Relaxed structures: I4/mmm Na2HgO2(001) on Pnma Rb2ZnCl4(001)

12 cells of Na2HgO2(001) on 2 of Rb2ZnCl4(001), with [110] along [100]; the film is strained by +0.0% and −2.7% in the plane and +0.5% along its normal. The learned potential PET-MAD placed the film on the substrate, for up to three pairs of terminations. DFT then relaxed up to 6 Å on each side of the interface, with the rest of the substrate held and the rest of the film rigid, and the same atoms of each slab alone.

The interface (48 Cl, 36 Hg, 72 Na, 72 O, 24 Rb and 12 Zn atoms), relaxed in r2SCAN+rVV10:
264
Lattice="0 9.216 0 -14.2037 0 0 0 0 50.4" pbc="T T F"
Rb -8.856 4.99 6.697
Rb -1.754 4.99 6.697
Cl -10.598 7.662 6.885
Cl -7.145 7.68 6.864
Cl -3.496 7.662 6.885
Cl -0.044 7.68 6.864
Cl -8.887 1.891 7.516
Cl -1.785 1.891 7.516
Cl -12.449 4.457 7.598
Cl -5.347 4.457 7.598
Zn -12.431 6.722 7.764
Zn -5.33 6.722 7.764
Rb -12.424 1.099 7.878
Rb -5.323 1.099 7.878
Zn -8.881 2.568 9.672
Zn -1.779 2.568 9.672
Cl -8.89 4.805 9.949
Cl -1.788 4.805 9.949
Cl -12.442 7.486 9.928
Cl -5.34 7.486 9.928
Rb -8.871 8.078 9.854
Rb -1.769 8.078 9.854
Cl -14.188 1.645 10.686
Cl -10.672 1.634 10.685
Cl -7.086 1.645 10.686
Cl -3.571 1.634 10.685
Rb -12.426 4.444 10.983
Rb -5.324 4.444 10.983
Rb -12.428 9.06 12.85
Rb -5.326 9.06 12.85
Cl -14.166 6.257 13.112
Cl -10.691 6.257 13.112
Cl -7.064 6.257 13.112
Cl -3.589 6.257 13.112
Cl -12.428 2.929 13.934
Cl -5.326 2.929 13.934
Cl -8.877 0.176 13.973
Cl -1.776 0.176 13.973
Rb -8.877 3.449 14.037
Rb -1.776 3.449 14.037
Zn -8.877 7.151 14.102
Zn -1.776 7.151 14.102
Zn -12.428 2.065 16.036
Zn -5.326 2.065 16.036
Rb -12.428 5.767 16.101
Rb -5.326 5.767 16.101
Cl -8.877 6.287 16.204
Cl -1.776 6.287 16.204
Cl -12.428 9.04 16.165
Cl -5.326 9.04 16.165
Cl -10.615 2.959 17.026
Cl -7.14 2.959 17.026
Cl -3.513 2.959 17.026
Cl -0.038 2.959 17.026
Rb -8.877 0.156 17.288
Rb -1.776 0.156 17.288
Rb -8.876 4.91 19.193
Rb -1.776 4.892 19.166
Cl -3.549 7.673 19.549
Cl 0.001 7.671 19.546
Cl -10.591 7.708 19.65
Cl -7.161 7.709 19.65
Rb -12.376 1.289 19.99
Rb -5.377 1.29 19.991
Cl -1.772 1.843 19.96
Cl -8.878 1.865 20.089
Cl -12.425 4.532 20.123
Cl -5.327 4.534 20.123
Zn -12.404 6.745 20.575
Zn -5.348 6.747 20.577
Zn -1.771 2.307 22.158
Zn -8.876 2.473 22.274
Rb -1.771 7.862 22.345
Cl -1.772 4.527 22.647
Cl -8.878 4.716 22.585
Rb -8.875 7.944 22.704
Cl -12.481 7.22 22.782
Cl -5.272 7.219 22.785
Cl -14.118 1.29 22.903
Cl -3.628 1.289 22.903
Cl -7.055 1.488 23.147
Cl -10.692 1.486 23.152
Rb -12.544 4.099 23.41
Rb -5.2 4.096 23.408
Na -8.882 5.29 25.517
Na -13.608 0.784 25.628
Na -8.883 0.79 25.619
Na -4.157 0.784 25.627
Na -1.78 3.099 25.599
Na -11.341 7.673 25.56
Na -6.424 7.673 25.562
O -8.882 7.641 25.709
Na -11.153 2.935 25.833
Na -6.612 2.937 25.83
Na -13.692 5.468 25.861
Na -4.075 5.469 25.864
Na -1.781 7.743 25.873
O -13.562 3.126 25.969
O -4.202 3.126 25.968
O -11.288 5.332 25.977
O -6.476 5.333 25.98
O -1.78 0.839 26.118
O -8.882 3.054 26.131
O -1.781 5.395 26.144
O -13.659 7.718 26.105
O -4.106 7.719 26.107
O -11.236 0.685 26.196
O -6.528 0.687 26.195
Hg -8.884 7.651 27.722
Hg -13.602 3.079 27.963
Hg -4.166 3.079 27.962
Hg -11.25 5.365 27.971
Hg -6.519 5.365 27.972
Hg -1.782 0.814 28.092
Hg -8.884 3.06 28.105
Hg -1.783 5.371 28.123
Hg -13.626 7.713 28.083
Hg -4.143 7.713 28.084
Hg -11.247 0.707 28.158
Hg -6.522 0.708 28.157
O -8.886 7.679 29.721
O -13.625 3.06 29.948
O -4.147 3.06 29.947
O -11.245 5.368 29.959
O -6.527 5.367 29.96
O -11.251 0.755 30.13
O -6.522 0.755 30.129
O -1.784 0.762 30.07
O -8.886 3.063 30.077
O -1.784 5.368 30.093
O -13.612 7.675 30.058
O -4.16 7.675 30.059
Na -8.886 5.39 30.345
Na -8.886 0.74 30.402
Na -13.62 0.768 30.426
Na -4.152 0.768 30.426
Na -11.255 3.067 30.41
Na -6.517 3.067 30.41
Na -1.784 3.062 30.408
Na -13.609 5.364 30.402
Na -4.163 5.364 30.403
Na -11.238 7.659 30.379
Na -6.534 7.659 30.379
Na -1.784 7.68 30.435
Na -11.253 0.76 32.352
Na -6.518 0.76 32.352
Na -1.784 0.76 32.352
Na -13.62 3.064 32.352
Na -8.886 3.064 32.352
Na -4.151 3.064 32.352
Na -11.253 5.368 32.352
Na -6.518 5.368 32.352
Na -1.784 5.368 32.352
Na -13.62 7.672 32.352
Na -8.886 7.672 32.352
Na -4.151 7.672 32.352
O -13.62 0.76 32.733
O -8.886 0.76 32.733
O -4.151 0.76 32.733
O -11.253 3.064 32.733
O -6.518 3.064 32.733
O -1.784 3.064 32.733
O -13.62 5.368 32.733
O -8.886 5.368 32.733
O -4.151 5.368 32.733
O -11.253 7.672 32.733
O -6.518 7.672 32.733
O -1.784 7.672 32.733
Hg -13.623 0.758 34.731
Hg -8.889 0.758 34.731
Hg -4.154 0.758 34.731
Hg -11.256 3.062 34.731
Hg -6.521 3.062 34.731
Hg -1.787 3.062 34.731
Hg -13.623 5.366 34.731
Hg -8.889 5.366 34.731
Hg -4.154 5.366 34.731
Hg -11.256 7.67 34.731
Hg -6.521 7.67 34.731
Hg -1.787 7.67 34.731
O -13.62 0.76 36.73
O -8.886 0.76 36.73
O -4.151 0.76 36.73
O -11.253 3.064 36.73
O -6.518 3.064 36.73
O -1.784 3.064 36.73
O -13.62 5.368 36.73
O -8.886 5.368 36.73
O -4.151 5.368 36.73
O -11.253 7.672 36.73
O -6.518 7.672 36.73
O -1.784 7.672 36.73
Na -11.253 0.76 37.11
Na -6.518 0.76 37.11
Na -1.784 0.76 37.11
Na -13.62 3.064 37.11
Na -8.886 3.064 37.11
Na -4.151 3.064 37.11
Na -11.253 5.368 37.11
Na -6.518 5.368 37.11
Na -1.784 5.368 37.11
Na -13.62 7.672 37.11
Na -8.886 7.672 37.11
Na -4.151 7.672 37.11
Na -13.62 0.76 39.044
Na -8.886 0.76 39.044
Na -4.151 0.76 39.044
Na -11.253 3.064 39.044
Na -6.518 3.064 39.044
Na -1.784 3.064 39.044
Na -13.62 5.368 39.044
Na -8.886 5.368 39.044
Na -4.151 5.368 39.044
Na -11.253 7.672 39.044
Na -6.518 7.672 39.044
Na -1.784 7.672 39.044
O -11.255 0.76 39.409
O -6.52 0.76 39.409
O -1.785 0.76 39.409
O -13.622 3.064 39.409
O -8.887 3.064 39.409
O -4.153 3.064 39.409
O -11.255 5.368 39.409
O -6.52 5.368 39.409
O -1.785 5.368 39.409
O -13.622 7.672 39.409
O -8.887 7.672 39.409
O -4.153 7.672 39.409
Hg -11.252 0.759 41.393
Hg -6.518 0.759 41.393
Hg -1.783 0.759 41.393
Hg -13.62 3.063 41.393
Hg -8.885 3.063 41.393
Hg -4.151 3.063 41.393
Hg -11.252 5.367 41.393
Hg -6.518 5.367 41.393
Hg -1.783 5.367 41.393
Hg -13.62 7.671 41.393
Hg -8.885 7.671 41.393
Hg -4.151 7.671 41.393
O -11.244 0.761 43.386
O -6.51 0.761 43.386
O -1.775 0.761 43.386
O -13.612 3.065 43.386
O -8.877 3.065 43.386
O -4.143 3.065 43.386
O -11.244 5.369 43.386
O -6.51 5.369 43.386
O -1.775 5.369 43.386
O -13.612 7.673 43.386
O -8.877 7.673 43.386
O -4.143 7.673 43.386
Na -13.614 0.762 43.714
Na -8.879 0.762 43.714
Na -4.145 0.762 43.714
Na -11.247 3.066 43.714
Na -6.512 3.066 43.714
Na -1.778 3.066 43.714
Na -13.614 5.37 43.714
Na -8.879 5.37 43.714
Na -4.145 5.37 43.714
Na -11.247 7.674 43.714
Na -6.512 7.674 43.714
Na -1.778 7.674 43.714

The strained slab of I4/mmm Na2HgO2(001) alone (36 Hg, 72 Na and 72 O atoms), relaxed in r2SCAN+rVV10:
180
Lattice="0 9.216 0 -14.2037 0 0 0 0 32" pbc="T T F"
Na -13.613 0.758 7
Na -8.878 0.758 7
Na -4.144 0.758 7
Na -11.246 3.062 7
Na -6.511 3.062 7
Na -1.777 3.062 7
Na -13.613 5.366 7
Na -8.878 5.366 7
Na -4.144 5.366 7
Na -11.246 7.67 7
Na -6.511 7.67 7
Na -1.776 7.67 7
O -11.245 0.758 7.341
O -6.51 0.758 7.341
O -1.776 0.758 7.341
O -13.612 3.062 7.341
O -8.877 3.062 7.341
O -4.143 3.062 7.341
O -11.245 5.366 7.341
O -6.51 5.366 7.341
O -1.776 5.366 7.341
O -13.612 7.67 7.341
O -8.877 7.67 7.341
O -4.143 7.67 7.341
Hg -11.249 0.757 9.324
Hg -6.515 0.757 9.324
Hg -1.78 0.757 9.324
Hg -13.617 3.061 9.324
Hg -8.882 3.061 9.324
Hg -4.148 3.061 9.324
Hg -11.249 5.365 9.324
Hg -6.515 5.365 9.324
Hg -1.78 5.365 9.324
Hg -13.617 7.669 9.324
Hg -8.882 7.669 9.324
Hg -4.148 7.669 9.324
O -11.254 0.755 11.302
O -6.52 0.755 11.302
O -1.785 0.755 11.302
O -13.622 3.059 11.302
O -8.887 3.059 11.302
O -4.152 3.059 11.302
O -11.254 5.363 11.302
O -6.52 5.363 11.302
O -1.785 5.363 11.302
O -13.622 7.667 11.302
O -8.887 7.667 11.302
O -4.153 7.667 11.302
Na -13.621 0.755 11.689
Na -8.887 0.755 11.689
Na -4.152 0.755 11.689
Na -11.254 3.059 11.689
Na -6.519 3.059 11.689
Na -1.785 3.059 11.689
Na -13.622 5.363 11.689
Na -8.887 5.363 11.689
Na -4.153 5.363 11.689
Na -11.254 7.667 11.689
Na -6.519 7.667 11.689
Na -1.785 7.667 11.689
Na -11.254 0.757 13.622
Na -6.519 0.757 13.622
Na -1.784 0.757 13.622
Na -13.621 3.061 13.622
Na -8.886 3.061 13.622
Na -4.152 3.061 13.622
Na -11.254 5.365 13.622
Na -6.519 5.365 13.622
Na -1.784 5.365 13.622
Na -13.621 7.669 13.622
Na -8.886 7.669 13.622
Na -4.152 7.669 13.622
O -13.621 0.757 14.003
O -8.886 0.757 14.003
O -4.152 0.757 14.003
O -11.254 3.061 14.003
O -6.519 3.061 14.003
O -1.784 3.061 14.003
O -13.621 5.365 14.003
O -8.886 5.365 14.003
O -4.152 5.365 14.003
O -11.254 7.669 14.003
O -6.519 7.669 14.003
O -1.784 7.669 14.003
Hg -13.624 0.755 16.001
Hg -8.889 0.755 16.001
Hg -4.155 0.755 16.001
Hg -11.257 3.059 16.001
Hg -6.522 3.059 16.001
Hg -1.787 3.059 16.001
Hg -13.624 5.363 16.001
Hg -8.889 5.363 16.001
Hg -4.155 5.363 16.001
Hg -11.257 7.667 16.001
Hg -6.522 7.667 16.001
Hg -1.787 7.667 16.001
O -13.621 0.757 17.999
O -8.886 0.757 17.999
O -4.152 0.757 17.999
O -11.254 3.061 17.999
O -6.519 3.061 17.999
O -1.785 3.061 17.999
O -13.621 5.365 17.999
O -8.886 5.365 17.999
O -4.152 5.365 17.999
O -11.254 7.669 17.999
O -6.519 7.669 17.999
O -1.785 7.669 17.999
Na -11.254 0.757 18.38
Na -6.519 0.757 18.38
Na -1.784 0.757 18.38
Na -13.621 3.061 18.38
Na -8.886 3.061 18.38
Na -4.152 3.061 18.38
Na -11.254 5.365 18.38
Na -6.519 5.365 18.38
Na -1.784 5.365 18.38
Na -13.621 7.669 18.38
Na -8.886 7.669 18.38
Na -4.152 7.669 18.38
Na -13.621 0.757 20.314
Na -8.886 0.757 20.314
Na -4.152 0.757 20.314
Na -11.254 3.061 20.314
Na -6.519 3.061 20.314
Na -1.784 3.061 20.314
Na -13.621 5.365 20.314
Na -8.886 5.365 20.314
Na -4.152 5.365 20.314
Na -11.254 7.669 20.314
Na -6.519 7.669 20.314
Na -1.784 7.669 20.314
O -11.255 0.756 20.678
O -6.521 0.756 20.678
O -1.786 0.756 20.678
O -13.623 3.06 20.678
O -8.888 3.06 20.678
O -4.154 3.06 20.678
O -11.255 5.364 20.678
O -6.521 5.364 20.678
O -1.786 5.364 20.678
O -13.623 7.668 20.678
O -8.888 7.668 20.678
O -4.154 7.668 20.678
Hg -11.253 0.756 22.663
Hg -6.519 0.756 22.663
Hg -1.784 0.756 22.663
Hg -13.621 3.06 22.663
Hg -8.886 3.06 22.663
Hg -4.151 3.06 22.663
Hg -11.253 5.364 22.663
Hg -6.519 5.364 22.663
Hg -1.784 5.364 22.663
Hg -13.621 7.668 22.663
Hg -8.886 7.668 22.663
Hg -4.151 7.668 22.663
O -11.245 0.758 24.656
O -6.511 0.758 24.656
O -1.776 0.758 24.656
O -13.613 3.062 24.656
O -8.878 3.062 24.656
O -4.143 3.062 24.656
O -11.245 5.366 24.656
O -6.511 5.366 24.656
O -1.776 5.366 24.656
O -13.613 7.67 24.656
O -8.878 7.67 24.656
O -4.143 7.67 24.656
Na -13.615 0.759 24.984
Na -8.88 0.759 24.984
Na -4.146 0.759 24.984
Na -11.248 3.063 24.984
Na -6.513 3.063 24.984
Na -1.778 3.063 24.984
Na -13.615 5.367 24.984
Na -8.88 5.367 24.984
Na -4.146 5.367 24.984
Na -11.248 7.671 24.984
Na -6.513 7.671 24.984
Na -1.778 7.671 24.984
